Relaxed structures from a DFT study of C2H6 adsorbed on Si-terminated tetragonal WSi2(112)

They can include metastable forms and reference structures, such as a clean host or a free molecule. Learned potentials proposed many of the starting structures, and made any amorphous part.

A slab (C2H6Si60W24), relaxed in rev-vdW-DF2 with the first 48 atoms held:
92
Lattice="12.8777 0 0 -3.2607 9.6582 0 0 0 25" pbc="T T F"
Si 3.079 3.092 6
Si 9.518 3.092 6
Si -0.154 6.311 6
Si 6.285 6.311 6
Si 3.051 9.531 6
Si 9.49 9.531 6
Si 5.51 2.3 6.67
Si 11.949 2.3 6.67
Si 2.276 5.519 6.67
Si 8.715 5.519 6.67
Si -0.957 8.739 6.67
Si 5.482 8.739 6.67
W 1.479 1.485 7.322
W 7.918 1.485 7.322
W 4.685 4.705 7.322
W 11.124 4.705 7.322
W 1.451 7.924 7.322
W 7.89 7.924 7.322
Si 3.887 0.671 7.973
Si 10.326 0.671 7.973
Si 0.654 3.89 7.973
Si 7.093 3.89 7.973
Si 3.86 7.109 7.973
Si 10.299 7.109 7.973
Si 3.085 3.098 8.643
Si 9.524 3.098 8.643
Si -0.148 6.317 8.643
Si 6.29 6.317 8.643
Si 3.057 9.537 8.643
Si 9.496 9.537 8.643
W 5.493 2.283 9.294
W 11.932 2.283 9.294
W 2.26 5.503 9.294
W 8.699 5.503 9.294
W -0.973 8.722 9.294
W 5.465 8.722 9.294
Si 1.462 1.468 9.946
Si 7.901 1.468 9.946
Si 4.668 4.688 9.946
Si 11.107 4.688 9.946
Si 1.435 7.907 9.946
Si 7.874 7.907 9.946
Si 3.893 0.676 10.616
Si 10.332 0.676 10.616
Si 0.66 3.896 10.616
Si 7.099 3.896 10.616
Si 3.866 7.115 10.616
Si 10.304 7.115 10.616
W 3.077 3.09 11.27
W 9.516 3.09 11.27
W -0.156 6.31 11.27
W 6.283 6.309 11.27
W 3.05 9.528 11.27
W 9.488 9.528 11.27
Si 5.505 2.298 11.882
Si 11.944 2.298 11.88
Si 2.271 5.519 11.879
Si 8.71 5.519 11.882
Si -0.963 8.739 11.88
Si 5.477 8.738 11.881
Si 1.464 1.456 12.768
Si 7.902 1.456 12.765
Si 4.671 4.676 12.761
Si 11.108 4.676 12.761
Si 1.437 7.895 12.763
Si 7.876 7.896 12.765
W 3.918 0.704 13.176
W 10.356 0.704 13.177
W 0.684 3.924 13.175
W 7.122 3.923 13.178
W 3.89 7.143 13.177
W 10.328 7.142 13.177
Si 3.087 3.054 13.883
Si 9.525 3.055 13.885
Si -0.147 6.27 13.886
Si 6.293 6.274 13.886
Si 3.06 9.494 13.885
Si 9.5 9.495 13.887
Si -0.75 2.232 14.385
Si 5.694 2.224 14.391
Si 2.467 5.441 14.381
Si 8.903 5.444 14.389
Si -0.76 8.655 14.385
Si 5.671 8.662 14.388
H 1.733 1.569 16.288
H 3.214 3.422 17.205
H 1.516 3.946 17.163
C 1.773 1.789 17.366
C 2.213 3.228 17.623
H 2.468 1.066 17.82
H 0.771 1.595 17.78
H 2.257 3.452 18.699

A slab (C2H6Si60W24), relaxed in rev-vdW-DF2 with the first 48 atoms held:
92
Lattice="12.8777 0 0 -3.2607 9.6582 0 0 0 25" pbc="T T F"
Si 3.079 3.092 6
Si 9.518 3.092 6
Si -0.154 6.311 6
Si 6.285 6.311 6
Si 3.051 9.531 6
Si 9.49 9.531 6
Si 5.51 2.3 6.67
Si 11.949 2.3 6.67
Si 2.276 5.519 6.67
Si 8.715 5.519 6.67
Si -0.957 8.739 6.67
Si 5.482 8.739 6.67
W 1.479 1.485 7.322
W 7.918 1.485 7.322
W 4.685 4.705 7.322
W 11.124 4.705 7.322
W 1.451 7.924 7.322
W 7.89 7.924 7.322
Si 3.887 0.671 7.973
Si 10.326 0.671 7.973
Si 0.654 3.89 7.973
Si 7.093 3.89 7.973
Si 3.86 7.109 7.973
Si 10.299 7.109 7.973
Si 3.085 3.098 8.643
Si 9.524 3.098 8.643
Si -0.148 6.317 8.643
Si 6.29 6.317 8.643
Si 3.057 9.537 8.643
Si 9.496 9.537 8.643
W 5.493 2.283 9.294
W 11.932 2.283 9.294
W 2.26 5.503 9.294
W 8.699 5.503 9.294
W -0.973 8.722 9.294
W 5.465 8.722 9.294
Si 1.462 1.468 9.946
Si 7.901 1.468 9.946
Si 4.668 4.688 9.946
Si 11.107 4.688 9.946
Si 1.435 7.907 9.946
Si 7.874 7.907 9.946
Si 3.893 0.676 10.616
Si 10.332 0.676 10.616
Si 0.66 3.896 10.616
Si 7.099 3.896 10.616
Si 3.866 7.115 10.616
Si 10.304 7.115 10.616
W 3.077 3.09 11.27
W 9.516 3.09 11.27
W -0.156 6.309 11.271
W 6.283 6.309 11.269
W 3.05 9.528 11.269
W 9.488 9.529 11.27
Si 5.505 2.299 11.879
Si 11.943 2.299 11.882
Si 2.271 5.519 11.88
Si 8.71 5.519 11.881
Si -0.962 8.737 11.88
Si 5.478 8.737 11.882
Si 1.463 1.457 12.762
Si 7.904 1.457 12.763
Si 4.67 4.676 12.763
Si 11.109 4.676 12.765
Si 1.437 7.895 12.767
Si 7.875 7.895 12.766
W 3.917 0.704 13.176
W 10.355 0.704 13.178
W 0.684 3.923 13.177
W 7.123 3.923 13.177
W 3.891 7.143 13.176
W 10.328 7.143 13.177
Si 3.086 3.052 13.886
Si 9.526 3.055 13.886
Si -0.145 6.276 13.887
Si 6.293 6.275 13.885
Si 3.06 9.494 13.881
Si 9.497 9.494 13.885
Si -0.742 2.225 14.389
Si 5.697 2.224 14.382
Si 2.471 5.438 14.385
Si 8.904 5.443 14.388
Si -0.779 8.671 14.385
Si 5.665 8.664 14.392
H 1.697 8.056 16.293
H 6.706 0.057 17.112
H 5.077 0.754 17.24
C 1.861 8.234 17.368
C 2.471 9.611 17.616
H 2.517 7.43 17.734
H 0.888 8.129 17.872
H 5.896 0.135 18.689

A slab (C2H6Si60W24), relaxed in rev-vdW-DF2 with the first 48 atoms held:
92
Lattice="12.8777 0 0 -3.2607 9.6582 0 0 0 25" pbc="T T F"
Si 3.079 3.092 6
Si 9.518 3.092 6
Si -0.154 6.311 6
Si 6.285 6.311 6
Si 3.051 9.531 6
Si 9.49 9.531 6
Si 5.51 2.3 6.67
Si 11.949 2.3 6.67
Si 2.276 5.519 6.67
Si 8.715 5.519 6.67
Si -0.957 8.739 6.67
Si 5.482 8.739 6.67
W 1.479 1.485 7.322
W 7.918 1.485 7.322
W 4.685 4.705 7.322
W 11.124 4.705 7.322
W 1.451 7.924 7.322
W 7.89 7.924 7.322
Si 3.887 0.671 7.973
Si 10.326 0.671 7.973
Si 0.654 3.89 7.973
Si 7.093 3.89 7.973
Si 3.86 7.109 7.973
Si 10.299 7.109 7.973
Si 3.085 3.098 8.643
Si 9.524 3.098 8.643
Si -0.148 6.317 8.643
Si 6.29 6.317 8.643
Si 3.057 9.537 8.643
Si 9.496 9.537 8.643
W 5.493 2.283 9.294
W 11.932 2.283 9.294
W 2.26 5.503 9.294
W 8.699 5.503 9.294
W -0.973 8.722 9.294
W 5.465 8.722 9.294
Si 1.462 1.468 9.946
Si 7.901 1.468 9.946
Si 4.668 4.688 9.946
Si 11.107 4.688 9.946
Si 1.435 7.907 9.946
Si 7.874 7.907 9.946
Si 3.893 0.676 10.616
Si 10.332 0.676 10.616
Si 0.66 3.896 10.616
Si 7.099 3.896 10.616
Si 3.866 7.115 10.616
Si 10.304 7.115 10.616
W 3.077 3.089 11.27
W 9.516 3.089 11.27
W -0.156 6.309 11.27
W 6.283 6.309 11.269
W 3.05 9.528 11.27
W 9.489 9.529 11.27
Si 5.504 2.3 11.88
Si 11.943 2.299 11.881
Si 2.272 5.518 11.88
Si 8.711 5.518 11.882
Si -0.962 8.738 11.882
Si 5.477 8.738 11.88
Si 1.465 1.457 12.765
Si 7.904 1.455 12.762
Si 4.67 4.675 12.768
Si 11.108 4.675 12.765
Si 1.436 7.895 12.761
Si 7.876 7.894 12.763
W 3.918 0.703 13.177
W 10.356 0.703 13.177
W 0.684 3.923 13.177
W 7.124 3.923 13.176
W 3.89 7.143 13.176
W 10.328 7.142 13.178
Si 3.089 3.055 13.886
Si 9.527 3.054 13.885
Si -0.147 6.274 13.885
Si 6.293 6.273 13.882
Si 3.059 9.488 13.886
Si 9.499 9.493 13.886
Si -0.74 2.223 14.388
Si 5.711 2.212 14.382
Si 2.457 5.449 14.383
Si 8.902 5.442 14.391
Si -0.767 8.662 14.388
Si 5.674 8.659 14.386
H 4.842 4.687 16.312
H 6.748 6.158 17.133
H 5.201 7.025 17.242
C 5.012 4.856 17.388
C 5.765 6.162 17.63
H 5.575 3.99 17.769
H 4.028 4.86 17.881
H 5.939 6.335 18.702

A slab (C2H6Si60W24), relaxed in rev-vdW-DF2 with the first 48 atoms held:
92
Lattice="12.8777 0 0 -3.2607 9.6582 0 0 0 25" pbc="T T F"
Si 3.079 3.092 6
Si 9.518 3.092 6
Si -0.154 6.311 6
Si 6.285 6.311 6
Si 3.051 9.531 6
Si 9.49 9.531 6
Si 5.51 2.3 6.67
Si 11.949 2.3 6.67
Si 2.276 5.519 6.67
Si 8.715 5.519 6.67
Si -0.957 8.739 6.67
Si 5.482 8.739 6.67
W 1.479 1.485 7.322
W 7.918 1.485 7.322
W 4.685 4.705 7.322
W 11.124 4.705 7.322
W 1.451 7.924 7.322
W 7.89 7.924 7.322
Si 3.887 0.671 7.973
Si 10.326 0.671 7.973
Si 0.654 3.89 7.973
Si 7.093 3.89 7.973
Si 3.86 7.109 7.973
Si 10.299 7.109 7.973
Si 3.085 3.098 8.643
Si 9.524 3.098 8.643
Si -0.148 6.317 8.643
Si 6.29 6.317 8.643
Si 3.057 9.537 8.643
Si 9.496 9.537 8.643
W 5.493 2.283 9.294
W 11.932 2.283 9.294
W 2.26 5.503 9.294
W 8.699 5.503 9.294
W -0.973 8.722 9.294
W 5.465 8.722 9.294
Si 1.462 1.468 9.946
Si 7.901 1.468 9.946
Si 4.668 4.688 9.946
Si 11.107 4.688 9.946
Si 1.435 7.907 9.946
Si 7.874 7.907 9.946
Si 3.893 0.676 10.616
Si 10.332 0.676 10.616
Si 0.66 3.896 10.616
Si 7.099 3.896 10.616
Si 3.866 7.115 10.616
Si 10.304 7.115 10.616
W 3.077 3.09 11.269
W 9.516 3.09 11.271
W -0.156 6.309 11.268
W 6.283 6.309 11.27
W 3.05 9.529 11.27
W 9.488 9.529 11.27
Si 5.504 2.299 11.881
Si 11.943 2.3 11.881
Si 2.272 5.518 11.882
Si 8.71 5.518 11.88
Si -0.962 8.738 11.88
Si 5.477 8.738 11.882
Si 1.465 1.456 12.763
Si 7.904 1.457 12.765
Si 4.669 4.675 12.765
Si 11.109 4.676 12.767
Si 1.438 7.895 12.763
Si 7.875 7.895 12.762
W 3.917 0.703 13.177
W 10.356 0.704 13.177
W 0.686 3.923 13.176
W 7.122 3.923 13.177
W 3.889 7.142 13.178
W 10.329 7.143 13.176
Si 3.088 3.054 13.885
Si 9.527 3.056 13.887
Si -0.144 6.274 13.879
Si 6.291 6.274 13.885
Si 3.06 9.493 13.886
Si 9.497 9.491 13.886
Si -0.735 2.22 14.386
Si 5.699 2.223 14.388
Si 2.462 5.442 14.391
Si 8.895 5.451 14.385
Si -0.769 8.662 14.384
Si 5.67 8.663 14.388
H -1.484 4.914 16.307
H 0.503 6.303 17.087
H -1.008 7.218 17.273
C -1.265 5.053 17.378
C -0.461 6.327 17.62
H -0.717 4.16 17.716
H 10.65 5.078 17.91
H -0.242 6.47 18.689

A slab (C2H6Si60W24), relaxed in rev-vdW-DF2 with the first 48 atoms held:
92
Lattice="12.8777 0 0 -3.2607 9.6582 0 0 0 25" pbc="T T F"
Si 3.079 3.092 6
Si 9.518 3.092 6
Si -0.154 6.311 6
Si 6.285 6.311 6
Si 3.051 9.531 6
Si 9.49 9.531 6
Si 5.51 2.3 6.67
Si 11.949 2.3 6.67
Si 2.276 5.519 6.67
Si 8.715 5.519 6.67
Si -0.957 8.739 6.67
Si 5.482 8.739 6.67
W 1.479 1.485 7.322
W 7.918 1.485 7.322
W 4.685 4.705 7.322
W 11.124 4.705 7.322
W 1.451 7.924 7.322
W 7.89 7.924 7.322
Si 3.887 0.671 7.973
Si 10.326 0.671 7.973
Si 0.654 3.89 7.973
Si 7.093 3.89 7.973
Si 3.86 7.109 7.973
Si 10.299 7.109 7.973
Si 3.085 3.098 8.643
Si 9.524 3.098 8.643
Si -0.148 6.317 8.643
Si 6.29 6.317 8.643
Si 3.057 9.537 8.643
Si 9.496 9.537 8.643
W 5.493 2.283 9.294
W 11.932 2.283 9.294
W 2.26 5.503 9.294
W 8.699 5.503 9.294
W -0.973 8.722 9.294
W 5.465 8.722 9.294
Si 1.462 1.468 9.946
Si 7.901 1.468 9.946
Si 4.668 4.688 9.946
Si 11.107 4.688 9.946
Si 1.435 7.907 9.946
Si 7.874 7.907 9.946
Si 3.893 0.676 10.616
Si 10.332 0.676 10.616
Si 0.66 3.896 10.616
Si 7.099 3.896 10.616
Si 3.866 7.115 10.616
Si 10.304 7.115 10.616
W 3.077 3.09 11.269
W 9.515 3.09 11.27
W -0.156 6.309 11.27
W 6.283 6.309 11.27
W 3.05 9.528 11.27
W 9.488 9.528 11.271
Si 5.505 2.3 11.879
Si 11.944 2.299 11.88
Si 2.272 5.518 11.883
Si 8.71 5.519 11.881
Si -0.962 8.738 11.882
Si 5.477 8.737 11.882
Si 1.465 1.457 12.767
Si 7.904 1.455 12.762
Si 4.67 4.676 12.763
Si 11.108 4.676 12.762
Si 1.437 7.894 12.763
Si 7.877 7.896 12.765
W 3.918 0.703 13.174
W 10.356 0.704 13.177
W 0.684 3.924 13.176
W 7.123 3.923 13.177
W 3.889 7.141 13.178
W 10.329 7.143 13.178
Si 3.088 3.054 13.882
Si 9.524 3.055 13.886
Si -0.146 6.273 13.885
Si 6.293 6.274 13.886
Si 3.059 9.491 13.886
Si 9.5 9.496 13.887
Si -0.753 2.233 14.384
Si 5.7 2.22 14.381
Si 2.463 5.44 14.392
Si 8.904 5.444 14.388
Si -0.765 8.661 14.388
Si 5.673 8.661 14.388
H 1.778 1.692 16.271
H 4.061 1.163 17.235
H 3.828 2.921 17.161
C 1.973 1.784 17.352
C 3.459 1.996 17.631
H 1.368 2.624 17.724
H 1.601 0.865 17.829
H 3.661 2.07 18.709
